Relaxed structures: P63mc BeO(10-10) on R3m InSe(0001)

7 cells of BeO(10-10) on 6 of InSe(0001), with [2-423] along [10-10]; the film is strained by +4.5% and −2.1% in the plane and −0.1% along its normal. The learned potential PET-MAD placed the film on the substrate, for up to three pairs of terminations. DFT then relaxed up to 6 Å on each side of the interface, with the rest of the substrate held and the rest of the film rigid, and the same atoms of each slab alone.

The strained slab of P63mc BeO(10-10) alone (98 Be and 98 O atoms), relaxed in r2SCAN+rVV10:
196
Lattice="0 6.9663 0 -12.066 0 0 0 0 28" pbc="T T F"
O -6.675 0.596 6.685
O -11.846 1.591 6.685
O -4.952 2.586 6.685
O -10.123 3.581 6.686
O -3.228 4.576 6.685
O -8.399 5.572 6.685
O -1.504 6.566 6.685
Be -2.634 0.579 6.891
Be -7.805 1.575 6.89
Be -0.91 2.569 6.89
Be -6.081 3.565 6.89
Be -11.252 4.56 6.891
Be -4.358 5.555 6.89
Be -9.529 6.551 6.89
Be -0.188 0.203 7.303
Be -5.359 1.198 7.303
Be -10.53 2.193 7.303
Be -3.636 3.188 7.303
Be -8.807 4.184 7.303
Be -1.912 5.178 7.303
Be -7.083 6.174 7.303
O -4.052 0.065 7.36
O -9.222 1.061 7.36
O -2.328 2.055 7.36
O -7.499 3.051 7.36
O -0.604 4.046 7.359
O -5.775 5.041 7.36
O -10.946 6.037 7.36
O -0.612 0.569 8.969
Be -8.778 0.676 8.996
O -5.783 1.565 8.969
Be -1.883 1.671 8.995
O -10.954 2.56 8.969
Be -7.054 2.666 8.995
O -4.06 3.555 8.969
Be -0.16 3.661 8.995
O -9.231 4.55 8.969
Be -5.33 4.656 8.996
O -2.336 5.545 8.969
Be -10.502 5.652 8.995
O -7.507 6.541 8.969
Be -3.607 6.646 8.995
O -10.086 0.067 9.731
Be -6.22 0.202 9.722
O -3.191 1.062 9.731
Be -11.392 1.197 9.722
O -8.362 2.057 9.731
Be -4.496 2.192 9.722
O -1.467 3.052 9.731
Be -9.668 3.187 9.722
O -6.638 4.048 9.731
Be -2.773 4.182 9.722
O -11.81 5.042 9.731
Be -7.944 5.178 9.722
O -4.915 6.038 9.731
Be -1.049 6.173 9.722
O -6.638 0.562 11.278
Be -2.76 0.69 11.284
O -11.809 1.558 11.278
Be -7.932 1.685 11.284
O -4.914 2.553 11.278
Be -1.037 2.68 11.284
O -10.086 3.548 11.278
Be -6.208 3.675 11.284
O -3.191 4.543 11.278
Be -11.379 4.671 11.284
O -8.362 5.538 11.278
Be -4.484 5.666 11.284
O -1.467 6.534 11.278
Be -9.655 6.661 11.284
O -4.052 0.065 12.068
Be -0.174 0.192 12.062
O -9.223 1.06 12.068
Be -5.346 1.187 12.062
O -2.328 2.056 12.068
Be -10.517 2.183 12.062
O -7.499 3.051 12.068
Be -3.622 3.178 12.062
O -0.605 4.046 12.068
Be -8.793 4.173 12.062
O -5.776 5.041 12.068
Be -1.898 5.168 12.062
O -10.947 6.036 12.068
Be -7.069 6.163 12.062
O -0.605 0.562 13.605
Be -8.793 0.69 13.611
O -5.776 1.558 13.605
Be -1.899 1.685 13.611
O -10.947 2.553 13.605
Be -7.07 2.68 13.611
O -4.053 3.548 13.605
Be -0.175 3.675 13.611
O -9.224 4.543 13.605
Be -5.346 4.671 13.611
O -2.329 5.538 13.605
Be -10.517 5.666 13.611
O -7.5 6.534 13.605
Be -3.622 6.661 13.611
O -10.085 0.065 14.395
Be -6.207 0.192 14.389
O -3.19 1.06 14.395
Be -11.379 1.187 14.389
O -8.361 2.056 14.395
Be -4.484 2.183 14.389
O -1.466 3.051 14.395
Be -9.655 3.178 14.389
O -6.638 4.046 14.395
Be -2.76 4.173 14.389
O -11.809 5.041 14.395
Be -7.931 5.168 14.389
O -4.914 6.036 14.395
Be -1.036 6.163 14.389
O -6.638 0.562 15.933
Be -2.76 0.69 15.939
O -11.809 1.558 15.933
Be -7.932 1.685 15.939
O -4.914 2.553 15.933
Be -1.037 2.68 15.939
O -10.086 3.548 15.933
Be -6.208 3.675 15.939
O -3.191 4.543 15.933
Be -11.379 4.671 15.939
O -8.362 5.538 15.933
Be -4.484 5.666 15.939
O -1.467 6.534 15.933
Be -9.655 6.661 15.939
O -4.052 0.065 16.723
Be -0.174 0.192 16.717
O -9.223 1.06 16.723
Be -5.346 1.187 16.717
O -2.328 2.056 16.723
Be -10.517 2.183 16.717
O -7.499 3.051 16.723
Be -3.622 3.178 16.717
O -0.605 4.046 16.723
Be -8.793 4.173 16.717
O -5.776 5.041 16.723
Be -1.898 5.168 16.717
O -10.947 6.036 16.723
Be -7.069 6.163 16.717
O -0.607 0.566 18.265
Be -8.804 0.699 18.274
O -5.778 1.561 18.265
Be -1.909 1.694 18.274
O -10.949 2.556 18.265
Be -7.081 2.689 18.274
O -4.054 3.551 18.265
Be -0.186 3.685 18.274
O -9.226 4.547 18.265
Be -5.357 4.68 18.274
O -2.331 5.542 18.265
Be -10.528 5.675 18.274
O -7.502 6.537 18.265
Be -3.633 6.67 18.274
O -10.093 0.074 19.03
Be -6.193 0.179 18.997
O -3.199 1.069 19.03
Be -11.364 1.174 18.997
O -8.37 2.064 19.03
Be -4.469 2.17 18.997
O -1.475 3.059 19.03
Be -9.64 3.165 18.997
O -6.646 4.054 19.03
Be -2.745 4.16 18.997
O -11.817 5.05 19.03
Be -7.916 5.155 18.997
O -4.922 6.045 19.03
Be -1.022 6.15 18.997
O -6.643 0.568 20.628
O -11.814 1.563 20.628
O -4.919 2.559 20.628
O -10.09 3.554 20.628
O -3.196 4.549 20.628
O -8.367 5.544 20.628
O -1.472 6.539 20.628
Be -2.776 0.702 20.683
Be -7.947 1.698 20.683
Be -1.052 2.693 20.683
Be -6.223 3.688 20.683
Be -11.395 4.683 20.683
Be -4.5 5.678 20.683
Be -9.671 6.673 20.683
Be -0.05 0.085 21.091
Be -5.221 1.08 21.091
Be -10.393 2.075 21.091
Be -3.498 3.07 21.091
Be -8.669 4.065 21.091
Be -1.774 5.06 21.091
Be -6.945 6.056 21.091
O -4.091 0.099 21.306
O -9.262 1.095 21.306
O -2.367 2.09 21.306
O -7.538 3.085 21.306
O -0.644 4.08 21.306
O -5.815 5.075 21.306
O -10.986 6.071 21.306
